Relaxed crystal structures

BaPbO2 (C2/c), relaxed in r2SCAN:
{"group": "C2/c", "cell": {"a": 7.967, "b": 7.806, "c": 6.403, "beta": 126.41}, "sites": [["Ba", "4e", 0, 0.1338, 0.25], ["Pb", "4e", 0, 0.6169, 0.25], ["O", "8f", 0.208, 0.4293, 0.2547]]}

Ba4Sb2O (Cmcm), relaxed in r2SCAN:
{"group": "Cmcm", "cell": {"a": 7.455, "b": 18.404, "c": 7.457}, "sites": [["Ba", "8d", 0.25, 0.25, 0], ["Ba", "4c", 0, 0.4185, 0.25], ["Ba", "4c", 0, 0.0764, 0.25], ["Sb", "4c", 0, 0.6124, 0.25], ["Sb", "4c", 0, 0.8872, 0.25], ["O", "4c", 0, 0.257, 0.25]]}

SrPb2O3 (P213), relaxed in r2SCAN:
{"group": "P2_13", "cell": {"a": 8.054}, "sites": [["Sr", "4a", 0.0651, 0.0651, 0.0651], ["Pb", "4a", 0.2947, 0.2947, 0.2947], ["Pb", "4a", 0.7495, 0.7495, 0.7495], ["O", "12b", 0.2979, 0.0169, 0.2981]]}

Na2Pb2O3 (C2/m), relaxed in r2SCAN:
{"group": "C2/m", "cell": {"a": 9.394, "b": 6.963, "c": 9.265, "beta": 90.59}, "sites": [["Na", "8j", 0.876, 0.2576, 0.0966], ["Pb", "4i", 0.1554, 0, 0.3038], ["Pb", "4i", 0.6015, 0, 0.3024], ["O", "4i", 0.378, 0, 0.254], ["O", "8j", 0.1265, 0.2488, 0.1497]]}

Na2Pb2O3 (C2/c), relaxed in r2SCAN:
{"group": "C2/c", "cell": {"a": 6.688, "b": 17.211, "c": 5.8, "beta": 124.88}, "sites": [["Na", "8f", 0.2412, 0.2163, 0.2484], ["Pb", "8f", 0.2166, 0.0949, 0.6866], ["O", "4e", 0, 0.1235, 0.25], ["O", "4e", 0, 0.3199, 0.25], ["O", "4e", 0, 0.8156, 0.25]]}

Tl2Pb2O3 (I213), relaxed in r2SCAN:
{"group": "I2_13", "cell": {"a": 9.254}, "sites": [["Tl", "8a", -0.0081, -0.0081, -0.0081], ["Pb", "8a", 0.1959, 0.1959, 0.1959], ["O", "12b", 0.0692, 0, 0.25]]}
